Relaxed structures from a DFT study of a vacancy of O next to a vacancy of Si in HfSiO4 (I41/amd)

They can include metastable forms and reference structures, such as a clean host or a free molecule. Learned potentials proposed many of the starting structures, and made any amorphous part.

A periodic cell (Hf30O119Si29, charge -3, net moment 1 μB), relaxed in r2SCAN:
178
Lattice="9.8719 3.2906 8.956 3.2906 -9.8719 -8.956 -3.2906 9.8719 -8.956" pbc="T T T"
O 0.004 1.21 -16
Si 0.004 -0.004 -14.927
O 1.22 -3.275 -14.506
O 1.213 -0.007 -13.846
Hf 3.302 0.023 -13.427
Si 0.007 3.296 -13.445
O 3.288 -2.073 -13.016
O 3.263 2.066 -12.997
O -0.003 2.082 -12.366
O 0.008 4.509 -12.361
Si 3.295 3.3 -11.954
Si 3.29 -3.289 -11.943
O 2.068 -0.004 -11.514
O 4.493 0.002 -11.516
O -2.069 6.564 -11.507
O 2.074 -3.288 -10.869
O 4.5 -3.297 -10.866
O 2.074 3.286 -10.868
O 4.486 3.345 -10.857
Hf 6.58 3.211 -10.552
Hf 0.008 3.289 -10.454
Si 3.3 -6.577 -10.444
Si 3.287 0.002 -10.442
O 0.009 1.215 -10.051
O 6.57 -1.237 -9.995
O 0.01 5.369 -10.03
O 6.574 1.198 -9.915
O 3.306 -7.792 -9.371
O 3.28 -5.358 -9.373
O 3.293 -1.218 -9.372
O 3.301 1.22 -9.369
O 3.268 5.38 -9.368
Hf 3.294 -3.288 -8.955
Hf 3.308 3.299 -8.965
Si -0.001 6.582 -8.954
Si 6.569 -0.047 -8.909
O 1.216 -3.294 -8.545
O 5.359 -3.289 -8.536
O 1.222 3.301 -8.542
O 5.348 3.295 -8.514
O 7.813 3.286 -8.514
O 5.345 -6.569 -7.929
O 1.236 -0.002 -7.928
O -1.215 6.579 -7.88
O 1.213 6.585 -7.878
O 5.354 -0.041 -7.835
O 7.794 -0.039 -7.843
Hf 3.319 -6.585 -7.452
Si 6.58 -3.286 -7.467
Si 0.007 3.301 -7.466
Si 6.581 3.28 -7.471
Hf 3.294 6.593 -7.463
Hf 3.262 0.003 -7.441
O 3.277 -4.503 -7.045
O 3.285 -2.08 -7.044
O 3.29 2.081 -7.041
O 9.879 2.068 -7.039
O 3.284 4.514 -7.041
O 6.561 -4.487 -6.388
O 6.589 -2.076 -6.382
O 0.021 2.098 -6.389
O 6.58 2.067 -6.383
O -0.003 4.519 -6.392
O 6.581 4.492 -6.379
O -0.003 8.647 -6.394
Hf 6.693 -6.579 -5.998
Si 3.283 -3.292 -5.966
Hf 6.575 -0.005 -5.953
Si 3.291 3.297 -5.971
Hf 0.005 6.585 -5.965
Hf 6.584 6.569 -5.977
O 4.49 -6.577 -5.572
O 2.086 -0.002 -5.567
O 2.078 6.584 -5.553
O 4.507 6.583 -5.56
O 4.513 -0.001 -5.526
O 8.658 0.015 -5.54
O 8.644 6.584 -5.546
O 2.071 -3.302 -4.889
O 4.497 -3.277 -4.892
O 8.659 -3.312 -4.865
O 2.081 3.304 -4.893
O 4.509 3.288 -4.898
O 8.656 3.291 -4.899
O 2.064 9.878 -4.892
Hf 6.586 -3.309 -4.48
Si 3.274 0.001 -4.479
Si 9.877 0.012 -4.475
Hf -0.001 3.271 -4.477
Hf 6.582 3.289 -4.462
Si 3.295 6.604 -4.473
O 6.584 -1.22 -4.061
O -0.002 5.368 -4.062
O 6.58 5.371 -4.059
O 6.583 7.799 -4.071
O 6.532 -5.343 -4.044
O 0.047 1.233 -4.045
O 6.583 1.211 -4.048
O 3.274 -1.214 -3.398
O 9.883 -1.199 -3.402
O 3.284 1.216 -3.403
O 9.872 1.226 -3.404
O 3.299 5.366 -3.422
O 3.288 7.799 -3.395
Hf 3.286 -3.288 -2.985
Si 6.578 -0.011 -2.979
Hf 3.301 3.3 -2.984
Hf 9.865 3.297 -2.984
Si 6.587 6.592 -2.987
Hf 3.288 10.047 -2.967
Hf 9.873 -3.295 -2.945
O 5.356 -3.268 -2.559
O 7.787 -3.282 -2.553
O 11.956 -3.289 -2.558
O 1.221 3.308 -2.566
O 5.373 3.294 -2.572
O 7.793 3.295 -2.572
O 5.375 9.863 -2.554
O 1.213 -0.011 -1.91
O 5.354 -0.027 -1.92
O 7.802 -0.028 -1.919
O 5.371 6.602 -1.918
O 7.81 6.608 -1.925
Si 6.571 -3.274 -1.484
Hf 3.279 0.008 -1.495
Hf 9.868 -0.005 -1.494
Si 6.583 3.292 -1.46
Hf 3.298 6.61 -1.518
Si 6.582 9.859 -1.48
O 9.876 -4.53 -1.127
O 3.282 -2.075 -1.072
O 9.881 -2.089 -1.057
O 3.277 2.081 -1.096
O 9.879 2.071 -1.097
O 3.284 4.516 -1.103
O 6.581 2.022 -0.485
O 6.587 4.556 -0.474
O 6.579 -2.065 -0.404
O 6.584 8.651 -0.397
O 6.575 11.08 -0.41
Hf 13.144 -6.578 -0.01
Si 9.882 -3.337 -0.015
Hf 6.576 0.044 0.01
Si 3.293 3.303 -0.017
Si 9.869 3.287 -0.013
Hf 6.582 6.54 0.008
O 2.068 -0.005 0.414
O 4.493 -0.007 0.412
O 8.663 -0.011 0.409
O 4.503 6.59 0.415
O 8.668 6.595 0.41
O 4.506 3.291 1.023
O 8.656 3.285 1.026
O 8.662 -3.33 1.061
O 11.093 -3.331 1.068
Si 3.282 -0.005 1.492
Si 9.873 -0.012 1.489
Hf 6.577 9.861 1.501
O 6.582 -1.229 1.937
O 6.579 1.177 1.901
Hf 6.58 3.299 1.889
O 6.584 5.417 1.898
O 6.588 7.817 1.961
O 9.87 -1.238 2.55
O 3.271 1.198 2.568
O 9.885 1.189 2.569
Si 6.579 -0.001 3.006
Hf 9.757 3.29 2.959
Si 6.584 6.578 3.017
O 5.269 3.33 3.371
O 7.891 3.329 3.372
O 7.803 0.004 4.065
O 7.8 6.56 4.089
Hf 9.854 0.015 4.483
O 9.896 2.059 4.917
O 6.582 2.085 5.726
Si 9.865 3.294 5.957
O 8.674 3.336 7.056
